Relaxed structures from a DFT study of an O vacancy holding one H in amorphous In-Ga-Zn oxide (In:Ga:Zn = 5:1:6)

They can include metastable forms and reference structures, such as a clean host or a free molecule. Learned potentials proposed many of the starting structures, and made any amorphous part.

A periodic cell (Ga6HIn30O89Zn36, charge +1), relaxed in HSE06:
162
Lattice="12.7547 0 0 0 12.7547 0 0 0 12.7547" pbc="T T T"
O 10.374 1.063 0.031
O 10.137 4.282 0.001
In 7.625 11.533 0.012
In 1.299 11.698 0.033
O 7.356 0.928 0.122
Zn 10.16 6.286 0.118
O 2.057 1.117 0.282
In 8.896 2.579 0.266
O 7.003 3.541 0.439
Zn 4.652 10.107 0.379
Zn 9.662 9.43 0.554
O 1.071 4.631 0.701
In 11.904 3.86 0.91
O 3.187 11.392 1.111
H 0.416 6.88 1.268
In 6.397 5.244 1.367
O 6.929 7.329 1.414
Zn 3.032 4.613 1.545
O 9.949 7.688 1.5
O 3.555 8.377 1.539
O 8.976 11.016 1.473
O 4.766 1.22 1.644
O 0.352 7.794 1.577
O 12.74 12.274 1.667
O 6.012 10.022 1.793
In 10.764 0.67 2.006
In 6.811 1.115 2.099
In 1.251 1.343 2.168
O 12.156 2.265 2.176
O 8.962 1.876 2.304
O 4.77 4.714 2.535
O 11.728 5.344 2.592
In 5.327 8.298 2.634
O 8.069 5.051 2.692
Zn 7.639 10.422 2.817
O 2.303 2.989 2.872
Zn 0.846 5.058 2.941
Ga 2.945 11.206 2.906
O 2.495 5.953 3.013
In 8.371 7.08 3.002
In 11.49 7.638 3.011
In 2.063 8.013 3.074
In 4.423 2.661 3.304
O 1.571 10.029 3.255
O 7.174 12.271 3.446
In 12.569 11.22 3.482
O 6.464 2.534 3.551
O 11.257 9.61 3.606
O 1.92 12.687 3.617
In 8.341 3.302 3.784
O 10.737 12.535 3.823
O 6.171 6.883 3.984
O 8.128 8.944 4.066
O 4.259 10.874 4.118
O 10.102 6.615 4.265
In 4.272 5.814 4.408
O 3.774 7.999 4.383
Zn 8.742 0.029 4.495
Ga 11.201 5.003 4.453
O 0.381 7.531 4.454
Zn 5.564 12.274 4.575
O 4.312 1.128 4.841
Zn 1.786 3.393 4.78
O 10.104 3.632 4.769
O 0.312 4.608 4.834
Zn 9.731 9.796 4.877
O 3.694 3.922 5.038
Ga 2.671 0.391 5.247
O 8.343 1.678 5.483
Zn 12.696 9.175 5.52
O 12.688 11.227 5.636
In 3.547 9.672 5.731
Zn 11.093 12.29 5.804
In 6.458 7.658 5.86
O 9.276 11.449 5.882
O 1.83 1.871 5.999
Zn 0.579 6.267 5.975
Zn 9.959 7.141 6.157
Zn 9.968 2.372 6.294
O 10.848 8.845 6.273
O 6.271 12.356 6.393
Zn 3.789 2.677 6.53
O 11.386 5.808 6.485
O 1.659 9.263 6.538
O 2.989 11.777 6.459
O 4.967 6.253 6.581
O 5.444 9.256 6.612
O 11.279 1.117 6.848
O 8.133 6.832 6.791
In 6.76 1.63 6.909
O 6.543 3.679 6.91
Zn 8.111 4.804 7.205
Zn 0.348 1.878 7.317
Zn 1.193 11.29 7.261
Zn 7.943 11.656 7.261
O 1.672 6.383 7.534
Zn 4.601 12.262 7.461
Zn 3.521 6.98 7.646
O 9.623 3.728 7.661
O 4.704 1.437 7.846
Ga 11.205 4.601 7.841
O 3.492 3.738 8.143
Zn 10.927 9.185 8.107
O 0.018 3.648 8.193
O 0.622 0.209 8.27
In 5.434 4.802 8.281
Zn 1.377 8.466 8.35
Zn 5.977 9.566 8.453
Zn 11.42 0.033 8.566
O 7.567 0.635 8.583
Zn 1.846 4.7 8.567
O 3.371 8.609 8.77
O 7.626 10.526 8.753
Zn 7.989 7.271 8.878
O 7.488 5.368 9.033
O 4.852 11.147 9.042
O 1.376 10.56 9.127
O 10.843 10.946 9.061
O 12.401 8.419 9.239
O 9.63 8.204 9.289
Ga 4.075 2.273 9.415
O 4.193 6.09 9.403
O 10.9 5.181 9.641
O 10.764 1.316 9.84
O 6.504 8.144 9.815
Zn 1.577 0.208 9.942
Zn 8.89 1.066 9.934
In 6.39 12.175 10.03
O 2.424 1.953 10.118
Zn 4.633 7.821 10.121
In 3.189 10.309 10.115
O 5.205 3.643 10.161
Zn 12.372 3.928 10.198
Zn 11.157 7.178 10.168
In 9.124 10.101 10.24
In 8.933 4.681 10.395
In 12.44 10.352 10.385
O 1.451 4.679 10.531
O 5.107 1.084 10.757
O 8.329 2.763 10.874
O 8.372 12.052 10.867
O 2.794 12.015 11.217
O 12.742 12.429 11.219
In 4.078 5.191 11.254
Ga 11.59 1.09 11.44
O 8.75 6.401 11.529
In 6.298 2.549 11.587
O 4.053 9.024 11.566
O 12.487 2.723 11.726
O 10.883 9.605 11.739
In 1.86 2.914 11.888
Zn 1.183 6.053 11.916
O 11.968 6.708 11.934
In 7.096 7.614 11.961
O 8.065 9.453 12.008
O 0.991 9.785 12.007
O 5.644 11.533 12.072
O 5.603 6.163 12.239
Zn 12.405 8.52 12.541
In 4.119 0.28 12.621
O 3.622 3.755 12.622
Zn 2.902 7.762 12.566

A periodic cell (Ga6HIn30O89Zn36, charge +1), relaxed in r2SCAN:
162
Lattice="12.7547 0 0 0 12.7547 0 0 0 12.7547" pbc="T T T"
Zn 12.362 8.387 0.016
In 7.603 11.536 0.018
O 7.215 0.984 0.121
In 1.307 11.755 0.09
In 8.815 2.509 0.248
O 7.084 3.849 0.175
O 2.018 1.106 0.305
Zn 10.189 6.22 0.254
Zn 4.615 10.07 0.385
O 1.036 4.457 0.503
Zn 9.71 9.488 0.633
In 11.848 3.642 0.775
O 3.188 11.355 1.138
O 6.878 7.095 1.436
Zn 2.978 4.527 1.522
O 9.031 11.164 1.508
O 9.932 7.724 1.569
O 3.574 8.31 1.624
O 4.712 1.151 1.694
In 6.475 4.969 1.746
O 0.316 7.809 1.727
O 6.119 9.914 1.696
O 12.691 12.177 1.677
Zn 0.611 5.865 1.835
In 10.621 0.413 1.96
In 6.744 1.05 2.147
O 12.012 2.096 2.101
In 1.167 1.343 2.209
O 8.874 1.761 2.277
O 11.589 5.217 2.266
O 4.636 4.846 2.603
In 5.371 8.222 2.635
O 2.318 2.965 2.771
O 8.269 5.004 2.793
Zn 7.663 10.425 2.822
Ga 2.97 11.187 2.941
O 2.165 5.8 2.991
In 8.425 7.065 3.038
In 11.5 7.813 3.119
In 2.029 7.965 3.135
O 6.431 2.835 3.209
In 4.342 2.641 3.34
O 1.631 10.014 3.41
O 7.165 12.245 3.495
O 11.111 9.773 3.555
In 12.619 11.218 3.561
O 1.907 12.665 3.614
In 8.396 3.196 3.822
O 10.725 12.581 3.907
O 6.277 6.861 4.026
Ga 11.264 4.876 4.072
O 8.124 8.947 4.095
O 4.335 10.762 4.08
Zn 1.703 4.151 4.23
O 10.243 6.539 4.296
O 3.761 7.898 4.423
Zn 8.758 0.03 4.524
O 10.253 3.498 4.604
In 4.374 5.831 4.555
O 0.356 7.647 4.578
Zn 5.542 12.192 4.614
O 4.342 1.076 4.777
Zn 9.699 9.852 4.932
O 3.569 3.979 4.998
O 0.088 4.71 5.015
Ga 2.65 0.44 5.244
O 8.307 1.719 5.442
Zn 12.72 9.209 5.692
In 3.541 9.639 5.739
O 12.691 11.235 5.707
In 6.574 7.741 5.88
O 9.243 11.482 5.935
Zn 11.08 12.267 5.859
O 1.786 1.873 5.966
Zn 0.471 6.332 6.074
Zn 10.048 2.397 6.209
Zn 10.051 7.11 6.181
O 10.82 8.923 6.284
O 2.99 11.771 6.416
O 6.271 12.382 6.396
Zn 3.444 2.792 6.53
O 5.054 6.297 6.59
O 5.471 9.304 6.608
O 1.684 9.295 6.659
O 8.208 6.88 6.844
O 11.235 1.098 6.904
In 6.701 1.678 6.899
O 6.617 3.74 6.862
O 11.522 6.306 7.12
Zn 0.337 1.868 7.238
Zn 8.179 4.856 7.258
Zn 1.223 11.294 7.311
Zn 7.92 11.693 7.298
Zn 4.575 12.309 7.42
O 9.744 3.825 7.46
O 1.716 6.41 7.576
Zn 3.58 6.972 7.694
O 4.644 1.491 7.757
Ga 11.246 4.734 7.916
O 12.745 3.608 8.247
O 3.448 3.793 8.151
In 5.476 4.802 8.249
Zn 10.939 9.043 8.15
O 0.584 0.204 8.279
Zn 1.409 8.37 8.41
Zn 5.949 9.534 8.477
O 7.582 0.66 8.551
Zn 1.757 4.709 8.61
Zn 11.398 12.72 8.566
O 3.434 8.612 8.818
O 7.589 10.548 8.774
Zn 7.989 7.264 8.964
O 4.865 11.197 8.988
O 7.536 5.359 9.095
O 10.816 10.901 9.107
O 1.348 10.561 9.198
Ga 4.031 2.277 9.349
O 4.324 6.138 9.339
O 12.426 8.354 9.332
O 9.655 8.17 9.391
O 10.827 4.999 9.775
Zn 1.556 0.155 9.931
Zn 8.896 1.086 9.908
O 10.822 1.382 9.852
O 6.54 8.224 9.889
Zn 11.863 3.258 9.992
In 3.247 10.361 10.037
In 6.395 12.208 10.017
O 2.389 1.908 10.063
O 5.192 3.626 10.094
Zn 11.169 7.035 10.209
In 9.069 10.079 10.244
Zn 4.66 7.818 10.291
In 12.406 10.248 10.422
O 1.839 4.736 10.573
In 8.858 4.68 10.623
O 5.059 1.069 10.726
O 8.261 2.686 10.848
O 8.389 12.082 10.878
In 3.962 5.118 11.124
O 2.761 12.007 11.237
O 12.711 12.287 11.245
Ga 11.557 0.914 11.497
In 6.189 2.58 11.606
O 12.489 2.551 11.675
O 8.749 6.461 11.671
O 3.74 9.105 11.654
In 1.879 2.901 11.837
Zn 1.176 6.065 11.877
O 11.021 9.585 11.918
O 11.971 6.63 11.974
O 5.112 6.692 12.033
In 7.064 7.62 12.082
H 1.926 9.345 12.057
O 8.123 9.479 12.095
O 5.625 11.495 12.057
O 1.021 9.716 12.17
In 4.109 0.274 12.618
O 3.743 3.669 12.625
O 10.068 4.192 12.643
O 10.262 0.935 12.743
Zn 3.244 7.397 12.706

A periodic cell (Ga6HIn30O89Zn36, charge +1), relaxed in HSE06:
162
Lattice="12.7547 0 0 0 12.7547 0 0 0 12.7547" pbc="T T T"
O 10.295 0.959 0.022
Zn 12.398 8.379 0.02
O 7.249 0.982 0.122
In 1.318 11.766 0.09
In 8.821 2.512 0.246
O 7.072 3.811 0.222
Zn 10.197 6.218 0.242
O 2.031 1.111 0.297
Zn 4.619 10.093 0.381
O 1.036 4.459 0.497
Zn 9.701 9.47 0.603
In 11.864 3.653 0.765
O 3.189 11.37 1.146
O 6.891 7.072 1.428
Zn 2.994 4.526 1.526
O 8.974 11.099 1.483
O 9.934 7.71 1.571
O 4.736 1.175 1.663
O 0.315 7.79 1.742
O 3.555 8.275 1.653
O 6.078 9.876 1.704
O 12.716 12.211 1.685
In 6.486 4.966 1.764
Zn 0.621 5.851 1.852
In 10.687 0.529 1.996
In 6.754 1.058 2.129
O 12.084 2.14 2.112
In 1.217 1.342 2.202
O 8.891 1.789 2.276
O 11.597 5.201 2.266
O 4.655 4.838 2.614
In 5.364 8.175 2.596
O 2.35 2.958 2.771
Zn 7.63 10.407 2.8
O 8.229 5.021 2.864
Ga 2.957 11.179 2.943
O 2.179 5.793 2.998
In 8.431 7.075 3.031
In 11.499 7.81 3.116
O 6.441 2.808 3.224
In 2.016 7.961 3.152
In 4.361 2.644 3.346
O 1.608 10.014 3.376
In 12.611 11.216 3.537
O 7.147 12.251 3.469
O 11.135 9.76 3.572
O 1.919 12.67 3.612
In 8.396 3.192 3.827
O 10.709 12.576 3.88
O 6.23 6.884 4.024
Ga 11.267 4.868 4.067
O 8.136 8.934 4.069
O 4.304 10.774 4.102
Zn 1.713 4.142 4.226
O 10.256 6.535 4.284
Zn 8.734 0.027 4.51
In 4.343 5.838 4.549
O 3.705 7.883 4.464
O 10.254 3.49 4.589
O 0.348 7.648 4.578
Zn 5.534 12.202 4.604
O 4.336 1.084 4.773
Zn 9.695 9.843 4.927
O 3.578 3.981 4.997
O 0.092 4.708 5.001
Ga 2.653 0.436 5.241
O 8.3 1.721 5.444
Zn 12.71 9.225 5.67
In 3.533 9.637 5.74
O 12.691 11.249 5.676
Zn 11.078 12.276 5.83
In 6.534 7.704 5.888
O 9.238 11.485 5.916
O 1.796 1.863 5.975
Zn 0.457 6.327 6.072
Zn 10.045 2.398 6.204
Zn 10.048 7.111 6.169
O 10.813 8.923 6.293
O 2.993 11.779 6.422
O 6.265 12.395 6.39
Zn 3.452 2.789 6.529
O 5.042 6.271 6.589
O 5.451 9.273 6.607
O 1.677 9.316 6.66
O 8.19 6.879 6.826
O 11.227 1.089 6.903
In 6.703 1.674 6.91
O 6.608 3.724 6.895
O 11.509 6.296 7.119
Zn 0.332 1.855 7.231
Zn 8.168 4.851 7.26
Zn 1.224 11.296 7.309
Zn 7.912 11.698 7.281
O 9.744 3.833 7.444
Zn 4.574 12.317 7.424
O 1.712 6.411 7.576
Zn 3.578 6.964 7.705
O 4.656 1.494 7.775
Ga 11.242 4.731 7.918
O 12.735 3.605 8.246
O 3.455 3.785 8.155
Zn 10.938 9.056 8.158
O 0.579 0.199 8.284
In 5.47 4.791 8.262
Zn 1.41 8.372 8.406
Zn 5.936 9.546 8.471
O 7.574 0.665 8.557
Zn 1.76 4.705 8.607
Zn 11.4 12.728 8.581
O 3.427 8.611 8.835
O 7.578 10.559 8.759
Zn 7.982 7.264 8.944
O 4.858 11.206 9.003
O 7.54 5.356 9.095
O 10.809 10.901 9.13
O 1.349 10.577 9.223
O 4.329 6.127 9.342
O 12.427 8.373 9.331
Ga 4.038 2.284 9.358
O 9.646 8.176 9.389
O 10.819 4.992 9.772
Zn 1.556 0.148 9.938
Zn 8.883 1.097 9.918
O 10.814 1.376 9.874
O 6.533 8.221 9.862
Zn 11.863 3.254 9.993
In 3.243 10.36 10.044
In 6.387 12.217 10.016
O 2.41 1.894 10.081
O 5.189 3.63 10.113
Zn 11.171 7.054 10.206
In 9.041 10.08 10.212
Zn 4.66 7.816 10.293
In 12.402 10.249 10.436
O 1.845 4.719 10.567
In 8.864 4.685 10.605
O 5.082 1.079 10.745
O 8.26 2.707 10.86
O 8.376 12.078 10.861
In 3.956 5.131 11.129
O 2.776 12.004 11.248
O 12.713 12.29 11.258
Ga 11.566 0.919 11.51
In 6.198 2.588 11.614
O 12.502 2.551 11.674
O 8.734 6.433 11.676
O 3.74 9.122 11.66
In 1.89 2.904 11.833
Zn 1.172 6.049 11.861
O 11.053 9.569 11.934
O 11.97 6.631 11.964
O 5.125 6.708 12.018
O 8.115 9.462 12.049
In 7.07 7.607 12.067
H 1.942 9.377 12.06
O 5.643 11.513 12.065
O 1.037 9.733 12.18
In 4.117 0.275 12.617
O 3.733 3.688 12.617
O 10.078 4.178 12.655
Zn 3.236 7.416 12.706
In 7.619 11.54 12.749

A periodic cell (Ga6HIn30O89Zn36, charge +1), relaxed in r2SCAN:
162
Lattice="12.7547 0 0 0 12.7547 0 0 0 12.7547" pbc="T T T"
O 10.278 0.944 0.023
O 7.293 0.865 0.145
Zn 12.498 8.419 0.089
In 1.25 11.764 0.07
O 2.024 1.074 0.32
In 8.795 2.461 0.311
O 0.829 4.465 0.343
Zn 2.801 9.193 0.318
Zn 10.209 6.113 0.481
Zn 9.715 9.416 0.572
O 6.883 3.338 0.676
In 11.776 3.5 0.796
O 3.1 11.183 1.096
In 6.38 5.191 1.416
O 7.04 7.259 1.437
O 9.217 11.148 1.473
Zn 3.069 4.538 1.638
O 9.944 7.729 1.61
O 6.302 10.154 1.615
O 4.714 1.079 1.656
Zn 0.572 5.793 1.741
O 12.66 12.154 1.682
O 0.372 7.736 1.765
O 3.513 8.25 1.813
In 10.615 0.341 1.982
In 6.741 1.062 2.149
In 1.19 1.295 2.227
O 12.027 2.046 2.179
O 11.517 5.173 2.224
O 8.898 1.747 2.341
In 5.474 8.443 2.413
O 4.767 4.766 2.671
O 2.347 2.921 2.776
O 8.04 5.024 2.784
Zn 7.831 10.465 2.819
O 2.116 5.7 2.905
Ga 2.964 11.052 2.924
In 8.404 7.053 3.08
In 11.501 7.823 3.118
In 1.999 7.837 3.302
In 4.369 2.599 3.382
O 1.599 9.929 3.444
O 7.221 12.221 3.494
O 11.151 9.762 3.643
In 12.642 11.225 3.587
O 1.894 12.566 3.591
O 6.404 2.46 3.667
In 8.313 3.232 3.819
O 10.741 12.57 3.933
O 6.091 7.113 3.958
O 4.349 10.595 4.042
Ga 11.249 4.879 4.06
O 8.151 8.952 4.139
Zn 1.713 4.111 4.234
O 10.226 6.538 4.275
Zn 8.762 0.091 4.531
Zn 5.541 12.106 4.536
In 4.458 5.82 4.584
O 0.271 7.589 4.612
O 4.29 0.948 4.729
O 10.133 3.624 4.675
O 3.399 7.645 4.866
O 3.571 3.98 5.017
O 0.081 4.684 4.981
Zn 9.707 9.874 4.993
Ga 2.616 0.377 5.222
O 8.389 1.737 5.516
Zn 12.653 9.215 5.677
O 12.67 11.278 5.726
In 6.61 7.839 5.824
In 3.473 9.579 5.801
O 1.796 1.853 5.921
O 9.252 11.515 5.95
Zn 11.071 12.326 5.868
Zn 0.481 6.286 6.086
Zn 10.074 7.084 6.168
Zn 10.058 2.478 6.267
O 10.793 8.906 6.326
O 6.242 12.413 6.333
O 2.963 11.717 6.402
Zn 3.421 2.793 6.549
O 5.18 6.299 6.646
O 5.476 9.367 6.555
O 1.563 9.306 6.681
In 6.657 1.717 6.774
O 8.208 6.877 6.783
O 11.253 1.146 6.928
O 6.648 3.773 6.894
O 11.538 6.307 7.14
Zn 0.353 1.871 7.187
Zn 7.888 11.786 7.236
Zn 8.231 4.843 7.257
Zn 1.178 11.291 7.307
Zn 4.556 12.324 7.353
O 9.812 3.862 7.606
O 1.728 6.393 7.587
Zn 3.588 6.958 7.564
O 4.612 1.499 7.742
Ga 11.334 4.784 8.04
O 0.089 3.607 8.22
O 3.512 3.826 8.158
Zn 11.043 8.946 8.179
O 0.614 0.247 8.295
In 5.532 4.841 8.301
Zn 1.357 8.321 8.388
Zn 5.916 9.601 8.415
O 7.541 0.767 8.499
Zn 11.432 12.684 8.549
Zn 1.828 4.705 8.618
O 3.439 8.653 8.628
O 7.516 10.658 8.722
Zn 7.959 7.293 8.82
O 4.835 11.252 8.954
O 7.632 5.382 9.12
O 10.884 10.883 9.108
O 1.315 10.569 9.172
O 9.552 8.286 9.322
Ga 4.059 2.284 9.363
O 4.307 6.164 9.418
O 12.424 8.31 9.428
Zn 8.856 1.221 9.837
O 10.8 1.337 9.833
O 6.518 8.213 9.785
Zn 1.572 0.22 9.943
Zn 11.931 3.024 9.871
O 11.061 4.832 9.925
In 3.197 10.4 9.948
In 6.402 12.299 9.936
O 2.394 1.991 10.09
O 5.215 3.618 10.117
Zn 4.617 7.902 10.111
In 9.048 10.225 10.093
In 12.472 10.2 10.469
In 9.04 4.696 10.578
O 1.898 4.864 10.593
Zn 10.749 7.548 10.696
O 5.059 1.1 10.759
O 8.461 12.192 10.776
O 8.247 2.772 10.927
In 4.098 5.134 11.198
O 2.755 12.021 11.217
O 12.678 12.256 11.222
Zn 0.371 5.573 11.375
O 3.866 9.115 11.44
Ga 11.514 0.86 11.488
O 9.003 6.539 11.617
O 12.5 2.463 11.657
In 6.194 2.598 11.663
O 11.022 9.359 11.835
In 1.882 2.902 11.904
In 7.191 7.532 11.937
O 5.778 11.543 11.901
O 8.193 9.555 11.976
O 11.845 6.688 12.092
O 5.843 5.803 12.156
O 1.078 9.706 12.249
Zn 5.509 9.807 12.516
In 4.143 0.114 12.638
H 5.597 8.227 12.579
O 3.634 3.792 12.705
O 9.999 4.171 12.713
In 7.819 11.618 12.714

A periodic cell (Ga6HIn30O89Zn36, charge +1), relaxed in HSE06:
162
Lattice="12.7547 0 0 0 12.7547 0 0 0 12.7547" pbc="T T T"
O 10.291 0.942 0.031
O 7.327 0.884 0.134
Zn 12.505 8.427 0.095
In 1.256 11.773 0.077
O 2.017 1.077 0.323
In 8.812 2.473 0.306
Zn 2.812 9.218 0.325
O 0.846 4.472 0.36
Zn 10.225 6.118 0.465
O 6.908 3.357 0.626
Zn 9.703 9.407 0.561
In 11.796 3.516 0.794
O 3.089 11.196 1.112
In 6.383 5.167 1.418
O 7.036 7.225 1.439
O 9.172 11.118 1.461
O 4.732 1.079 1.621
Zn 3.066 4.54 1.645
O 9.945 7.719 1.615
O 6.218 10.079 1.673
O 12.667 12.167 1.69
Zn 0.567 5.792 1.775
O 0.349 7.732 1.777
O 3.489 8.216 1.8
In 10.65 0.405 1.995
In 6.745 1.056 2.122
In 1.213 1.297 2.225
O 12.063 2.063 2.163
O 11.52 5.161 2.224
O 8.905 1.756 2.323
In 5.443 8.341 2.393
O 4.765 4.777 2.667
O 2.364 2.912 2.782
O 8.026 5.028 2.8
Zn 7.775 10.445 2.795
O 2.117 5.705 2.921
Ga 2.946 11.069 2.934
In 8.407 7.049 3.073
In 11.493 7.825 3.129
In 1.985 7.846 3.298
In 4.379 2.612 3.381
O 1.581 9.935 3.417
O 7.198 12.225 3.468
O 6.409 2.48 3.589
O 11.161 9.757 3.647
In 12.632 11.222 3.574
O 1.889 12.583 3.598
In 8.313 3.226 3.795
O 10.722 12.565 3.91
O 6.075 7.089 3.973
Ga 11.246 4.869 4.055
O 8.155 8.932 4.116
O 4.299 10.652 4.085
Zn 1.717 4.105 4.236
O 10.23 6.529 4.269
Zn 8.737 0.084 4.518
Zn 5.531 12.137 4.535
O 10.143 3.585 4.618
In 4.428 5.827 4.585
O 0.272 7.597 4.612
O 4.286 0.982 4.727
O 3.408 7.671 4.829
O 3.58 3.987 5.015
O 0.077 4.685 4.97
Zn 9.699 9.86 4.983
Ga 2.62 0.391 5.223
O 8.356 1.741 5.497
Zn 12.659 9.227 5.67
O 12.671 11.279 5.707
In 6.573 7.802 5.835
In 3.468 9.59 5.787
Zn 11.065 12.322 5.843
O 1.802 1.859 5.932
O 9.24 11.512 5.93
Zn 0.464 6.283 6.088
Zn 10.05 2.463 6.229
Zn 10.07 7.089 6.164
O 10.794 8.907 6.327
O 6.236 12.424 6.338
O 2.962 11.74 6.41
Zn 3.433 2.795 6.55
O 5.448 9.326 6.567
O 5.153 6.283 6.652
O 1.578 9.321 6.689
In 6.668 1.71 6.808
O 8.19 6.882 6.777
O 11.241 1.133 6.915
O 6.629 3.756 6.924
O 11.526 6.298 7.14
Zn 0.344 1.869 7.185
Zn 7.88 11.776 7.225
Zn 8.209 4.839 7.261
Zn 1.187 11.301 7.309
Zn 4.554 12.327 7.367
O 9.806 3.868 7.534
O 1.728 6.389 7.588
Zn 3.591 6.955 7.617
O 4.622 1.501 7.754
Ga 11.312 4.771 8.022
O 0.071 3.611 8.225
O 3.513 3.819 8.171
Zn 11.033 8.978 8.183
O 0.608 0.254 8.296
In 5.517 4.83 8.309
Zn 1.363 8.316 8.388
Zn 5.909 9.599 8.421
O 7.54 0.759 8.509
Zn 1.821 4.701 8.625
Zn 11.437 12.697 8.559
O 3.415 8.634 8.695
O 7.514 10.658 8.719
Zn 7.96 7.29 8.818
O 4.833 11.247 8.97
O 7.626 5.378 9.12
O 10.88 10.889 9.127
O 1.332 10.621 9.204
O 9.553 8.289 9.324
Ga 4.064 2.278 9.37
O 4.329 6.153 9.447
O 12.432 8.347 9.421
Zn 8.864 1.224 9.835
O 10.808 1.339 9.849
O 6.516 8.207 9.772
Zn 1.574 0.204 9.947
Zn 11.908 3.044 9.883
O 10.999 4.814 9.891
In 6.406 12.283 9.937
In 3.202 10.394 9.974
O 2.414 1.971 10.11
O 5.225 3.6 10.125
In 9.037 10.216 10.08
Zn 4.625 7.896 10.154
In 12.476 10.216 10.475
In 9.019 4.707 10.579
O 1.919 4.856 10.601
Zn 10.777 7.569 10.684
O 8.473 12.188 10.749
O 5.085 1.087 10.76
O 8.265 2.779 10.921
In 4.121 5.106 11.206
O 2.774 12.019 11.239
O 12.684 12.264 11.239
Zn 0.434 5.591 11.424
Ga 11.531 0.874 11.498
O 3.899 9.146 11.469
In 6.229 2.571 11.642
O 8.992 6.531 11.62
O 12.509 2.479 11.661
O 11.035 9.358 11.84
In 1.891 2.894 11.904
In 7.193 7.518 11.941
O 5.829 11.56 11.925
O 8.19 9.562 11.958
O 11.864 6.691 12.073
O 5.827 5.808 12.175
O 1.078 9.723 12.255
H 5.611 8.211 12.525
In 4.158 0.099 12.635
Zn 5.56 9.82 12.551
O 3.615 3.796 12.707
O 10.021 4.163 12.717
In 7.881 11.656 12.678
